Relaxed structures from a DFT study of BN(C(CH3)(NCH3))(CH3) adsorbed on Co(0001)

They can include metastable forms and reference structures, such as a clean host or a free molecule. Learned potentials proposed many of the starting structures, and made any amorphous part.

A slab (BC4Co64H9N2, net moment 102 μB), relaxed in rev-vdW-DF2 with the first 32 atoms held:
80
Lattice="9.913 0 0 -4.9565 8.5849 0 0 0 25" pbc="T T F"
Co 0 1.431 6
Co 2.478 1.431 6
Co 4.957 1.431 6
Co 7.435 1.431 6
Co -1.239 3.577 6
Co 1.239 3.577 6
Co 3.717 3.577 6
Co 6.196 3.577 6
Co -2.478 5.723 6
Co 0 5.723 6
Co 2.478 5.723 6
Co 4.957 5.723 6
Co -3.717 7.87 6
Co -1.239 7.87 6
Co 1.239 7.87 6
Co 3.717 7.87 6
Co 1.239 0.715 8.001
Co 3.717 0.715 8.001
Co 6.196 0.715 8.001
Co 8.674 0.715 8.001
Co 0 2.862 8.001
Co 2.478 2.862 8.001
Co 4.957 2.862 8.001
Co 7.435 2.862 8.001
Co -1.239 5.008 8.001
Co 1.239 5.008 8.001
Co 3.717 5.008 8.001
Co 6.196 5.008 8.001
Co -2.478 7.154 8.001
Co 0 7.154 8.001
Co 2.478 7.154 8.001
Co 4.957 7.154 8.001
Co 0.001 1.431 10.027
Co 2.491 1.438 10.024
Co 4.959 1.416 10.024
Co 7.436 1.424 10.039
Co -1.239 3.572 10.024
Co 1.243 3.579 10.035
Co 6.21 3.564 10.013
Co 0.005 5.721 10.034
Co 2.494 5.717 10.046
Co -3.72 7.869 10.023
Co -1.24 7.856 10.043
Co 1.235 7.862 10.043
Co 3.716 7.859 10.025
Co 3.73 3.601 10.052
Co -2.476 5.71 10.063
Co 4.965 5.733 10.066
Co 1.241 0.774 11.949
Co 4.953 2.797 11.936
Co 3.714 0.716 11.964
Co 6.202 0.705 11.98
Co 8.683 0.718 11.966
Co 7.457 2.843 11.976
Co 0.005 2.872 11.975
Co 2.487 2.879 11.971
Co 6.167 4.895 12.041
Co -1.179 4.983 12.033
Co 1.261 5.011 11.978
Co 0.002 7.143 11.993
Co -2.513 7.216 11.997
Co 2.471 7.163 11.97
Co 4.974 7.248 12.045
Co 3.744 5.042 12.091
B -2.402 5.687 13.299
N 5.005 5.226 13.579
C 5.349 6.602 13.901
N -3.098 6.675 14.094
H 4.816 3.28 14.391
C 4.925 4.318 14.742
H 3.464 7.11 14.778
C 4.531 7.269 14.988
H -1.413 7.498 15.009
H 4.708 8.353 15.013
H -2.828 8.583 14.979
C -2.505 7.54 15.117
H 5.848 4.388 15.347
H 4.053 4.564 15.369
H 4.759 6.852 15.988
H -2.787 7.201 16.127

A slab (BC4Co64H9N2, net moment 102.7 μB), relaxed in rev-vdW-DF2 with the first 32 atoms held:
80
Lattice="9.913 0 0 -4.9565 8.5849 0 0 0 25" pbc="T T F"
Co 0 1.431 6
Co 2.478 1.431 6
Co 4.957 1.431 6
Co 7.435 1.431 6
Co -1.239 3.577 6
Co 1.239 3.577 6
Co 3.717 3.577 6
Co 6.196 3.577 6
Co -2.478 5.723 6
Co 0 5.723 6
Co 2.478 5.723 6
Co 4.957 5.723 6
Co -3.717 7.87 6
Co -1.239 7.87 6
Co 1.239 7.87 6
Co 3.717 7.87 6
Co 1.239 0.715 8.001
Co 3.717 0.715 8.001
Co 6.196 0.715 8.001
Co 8.674 0.715 8.001
Co 0 2.862 8.001
Co 2.478 2.862 8.001
Co 4.957 2.862 8.001
Co 7.435 2.862 8.001
Co -1.239 5.008 8.001
Co 1.239 5.008 8.001
Co 3.717 5.008 8.001
Co 6.196 5.008 8.001
Co -2.478 7.154 8.001
Co 0 7.154 8.001
Co 2.478 7.154 8.001
Co 4.957 7.154 8.001
Co 0.008 1.422 10.037
Co 2.485 1.427 10.028
Co 4.96 1.422 10.035
Co -1.24 3.56 10.023
Co 1.243 3.578 10.029
Co 3.727 3.578 10.03
Co 6.208 3.562 10.023
Co 0.02 5.737 9.998
Co 2.484 5.726 10.034
Co 4.95 5.737 10
Co 1.244 7.877 10.043
Co 3.725 7.878 10.045
Co 7.441 1.436 10.06
Co -2.472 5.742 10.064
Co -3.688 7.845 10.075
Co -1.256 7.845 10.073
Co -1.147 4.978 11.94
Co 6.113 4.975 11.945
Co 1.238 0.717 11.958
Co 3.726 0.713 11.957
Co 6.202 0.73 11.99
Co 8.675 0.73 11.992
Co 0.009 2.858 11.975
Co 2.483 2.868 11.958
Co 4.954 2.855 11.974
Co 7.438 2.906 12.024
Co 1.249 5.008 11.969
Co 3.717 5.009 11.969
Co 0.008 7.149 11.979
Co 4.954 7.148 11.979
Co 2.482 7.157 11.983
Co -2.476 7.116 12.404
B -2.466 5.201 13.319
H 2.269 1.014 14.082
N -2.513 7.519 14.363
N -2.466 5.274 14.767
C 2.403 0.293 14.905
H 7.44 3.207 14.934
C -2.485 6.542 15.254
H 3.349 0.558 15.413
H 1.564 0.432 15.608
C 7.465 4.079 15.602
H -1.53 4.022 16.206
H 6.584 4.034 16.261
C -2.478 6.789 16.733
H -1.681 7.498 17.001
H -3.431 7.238 17.053
H -2.326 5.866 17.3

A slab (BC4Co64H9N2, net moment 101.6 μB), relaxed in rev-vdW-DF2 with the first 32 atoms held:
80
Lattice="9.913 0 0 -4.9565 8.5849 0 0 0 25" pbc="T T F"
Co 0 1.431 6
Co 2.478 1.431 6
Co 4.957 1.431 6
Co 7.435 1.431 6
Co -1.239 3.577 6
Co 1.239 3.577 6
Co 3.717 3.577 6
Co 6.196 3.577 6
Co -2.478 5.723 6
Co 0 5.723 6
Co 2.478 5.723 6
Co 4.957 5.723 6
Co -3.717 7.87 6
Co -1.239 7.87 6
Co 1.239 7.87 6
Co 3.717 7.87 6
Co 1.239 0.715 8.001
Co 3.717 0.715 8.001
Co 6.196 0.715 8.001
Co 8.674 0.715 8.001
Co 0 2.862 8.001
Co 2.478 2.862 8.001
Co 4.957 2.862 8.001
Co 7.435 2.862 8.001
Co -1.239 5.008 8.001
Co 1.239 5.008 8.001
Co 3.717 5.008 8.001
Co 6.196 5.008 8.001
Co -2.478 7.154 8.001
Co 0 7.154 8.001
Co 2.478 7.154 8.001
Co 4.957 7.154 8.001
Co 0.006 1.437 10.018
Co 2.47 1.437 10.031
Co 4.958 1.422 10.02
Co -1.237 3.568 10.035
Co 3.721 3.565 10.024
Co 6.205 3.575 10.035
Co -2.47 5.726 10.029
Co 2.473 5.711 10.036
Co 4.968 5.727 10.023
Co -3.714 7.874 10.032
Co -1.233 7.872 10.015
Co 3.723 7.873 10.034
Co 7.435 1.419 10.059
Co 1.238 3.595 10.051
Co 0.011 5.728 10.051
Co 1.243 7.849 10.055
Co 3.778 4.966 11.943
Co 1.232 0.718 11.978
Co 3.675 0.733 11.95
Co 6.131 0.71 11.994
Co 8.709 0.725 12.032
Co 7.442 2.849 11.998
Co 0.006 2.871 11.976
Co 2.476 2.871 11.974
Co 4.965 2.858 11.959
Co -1.246 4.989 11.961
Co 6.214 5 11.971
Co 4.989 7.148 11.978
Co -2.472 7.153 11.964
Co -0.059 7.173 12.039
Co 1.233 5.06 12.091
Co 2.577 7.085 12.053
B 7.493 0.071 13.331
N 1.685 6.249 13.584
C 0.659 7.229 13.908
N 1.322 8.538 14.103
H 3.278 5.113 14.392
C 2.43 5.72 14.745
H -0.709 5.839 14.786
H 4.739 1.128 14.961
H 6.376 1.832 15.007
C -0.322 6.846 14.997
H -1.179 7.532 15.023
C 5.805 0.901 15.114
H 1.781 5.08 15.366
H 2.825 6.551 15.358
H 0.152 6.838 15.997
H 5.95 0.494 16.128

A slab (BC4Co64H9N2, net moment 102.2 μB), relaxed in rev-vdW-DF2 with the first 32 atoms held:
80
Lattice="9.913 0 0 -4.9565 8.5849 0 0 0 25" pbc="T T F"
Co 0 1.431 6
Co 2.478 1.431 6
Co 4.957 1.431 6
Co 7.435 1.431 6
Co -1.239 3.577 6
Co 1.239 3.577 6
Co 3.717 3.577 6
Co 6.196 3.577 6
Co -2.478 5.723 6
Co 0 5.723 6
Co 2.478 5.723 6
Co 4.957 5.723 6
Co -3.717 7.87 6
Co -1.239 7.87 6
Co 1.239 7.87 6
Co 3.717 7.87 6
Co 1.239 0.715 8.001
Co 3.717 0.715 8.001
Co 6.196 0.715 8.001
Co 8.674 0.715 8.001
Co 0 2.862 8.001
Co 2.478 2.862 8.001
Co 4.957 2.862 8.001
Co 7.435 2.862 8.001
Co -1.239 5.008 8.001
Co 1.239 5.008 8.001
Co 3.717 5.008 8.001
Co 6.196 5.008 8.001
Co -2.478 7.154 8.001
Co 0 7.154 8.001
Co 2.478 7.154 8.001
Co 4.957 7.154 8.001
Co 0.004 1.423 10.031
Co 2.484 1.427 10.034
Co 4.963 1.428 10.033
Co 7.442 1.42 10.018
Co -1.241 3.581 10.044
Co 1.25 3.592 10.032
Co 3.722 3.574 10.034
Co 6.198 3.58 10.021
Co -2.477 5.723 10.021
Co 2.474 5.715 10.048
Co 4.958 5.723 10.038
Co -3.711 7.871 10.036
Co -1.225 7.856 10.046
Co 1.227 7.854 10.047
Co 3.728 7.873 10.035
Co 0.003 5.711 10.073
Co 2.529 7.18 11.946
Co 1.254 0.721 11.976
Co 3.734 0.703 11.972
Co 6.201 0.717 11.963
Co 8.685 0.73 11.991
Co 0.034 2.837 11.957
Co 7.401 2.817 11.999
Co 2.488 2.864 11.972
Co 4.963 2.854 11.974
Co 3.732 4.995 11.975
Co 6.188 4.995 11.969
Co -2.493 7.169 11.959
Co 4.972 7.153 11.977
Co 1.276 5.017 12.077
Co -1.306 5.051 12.06
Co 0.035 7.135 12.071
B -1.34 3.495 13.366
N 0.512 5.977 13.626
C -0.762 5.404 13.996
H 2.26 6.961 14.311
N -0.736 4.009 14.501
H -1.707 7.297 14.519
C 1.316 6.565 14.72
H -2.668 5.842 14.915
C -1.652 6.26 14.888
H 0.782 7.396 15.21
H 1.57 5.8 15.474
H 1.029 3.549 15.566
C -0.068 3.518 15.684
H -0.366 2.473 15.843
H -1.268 6.287 15.925
H -0.348 4.11 16.57

A slab (BC4Co64H9N2, net moment 102.1 μB), relaxed in rev-vdW-DF2 with the first 32 atoms held:
80
Lattice="9.913 0 0 -4.9565 8.5849 0 0 0 25" pbc="T T F"
Co 0 1.431 6
Co 2.478 1.431 6
Co 4.957 1.431 6
Co 7.435 1.431 6
Co -1.239 3.577 6
Co 1.239 3.577 6
Co 3.717 3.577 6
Co 6.196 3.577 6
Co -2.478 5.723 6
Co 0 5.723 6
Co 2.478 5.723 6
Co 4.957 5.723 6
Co -3.717 7.87 6
Co -1.239 7.87 6
Co 1.239 7.87 6
Co 3.717 7.87 6
Co 1.239 0.715 8.001
Co 3.717 0.715 8.001
Co 6.196 0.715 8.001
Co 8.674 0.715 8.001
Co 0 2.862 8.001
Co 2.478 2.862 8.001
Co 4.957 2.862 8.001
Co 7.435 2.862 8.001
Co -1.239 5.008 8.001
Co 1.239 5.008 8.001
Co 3.717 5.008 8.001
Co 6.196 5.008 8.001
Co -2.478 7.154 8.001
Co 0 7.154 8.001
Co 2.478 7.154 8.001
Co 4.957 7.154 8.001
Co 0.011 1.433 10.02
Co 7.444 1.432 10.02
Co -1.233 3.579 10.033
Co 1.247 3.575 10.026
Co -2.469 5.72 10.042
Co 0 5.724 10.026
Co 2.488 5.718 10.023
Co 4.97 5.723 10.027
Co -3.701 7.857 10.009
Co 1.241 7.863 10.023
Co 3.731 7.87 10.024
Co 2.493 1.417 10.068
Co 4.939 1.438 10.068
Co 3.747 3.565 10.054
Co 6.183 3.566 10.058
Co -1.241 7.883 10.054
Co 6.228 0.704 11.927
Co 1.164 0.67 11.995
Co 8.683 0.714 11.957
Co -0.004 2.855 11.967
Co 7.463 2.872 11.963
Co 2.47 2.962 11.972
Co -1.236 5.011 11.979
Co 1.232 5.04 11.951
Co 3.735 5.047 11.953
Co 6.2 5.016 11.977
Co 0.007 7.132 11.963
Co -2.476 7.158 11.989
Co 2.492 7.153 11.954
Co 4.964 7.155 11.966
Co 3.747 0.676 12.192
Co 4.988 2.892 12.199
B 2.25 1.464 13.29
N 4.765 1.601 13.669
H 6.282 0.179 14.099
N 2.694 2.62 14.067
C 4.122 2.763 14.098
C 5.75 1.012 14.595
H 0.799 3.142 14.755
H 1.973 4.481 14.799
H 6.5 1.742 14.934
C 1.844 3.401 14.972
H 5.776 3.792 15.001
H 4.234 4.639 15.138
C 4.702 3.647 15.168
H 5.212 0.593 15.464
H 2.072 3.159 16.023
H 4.548 3.217 16.176
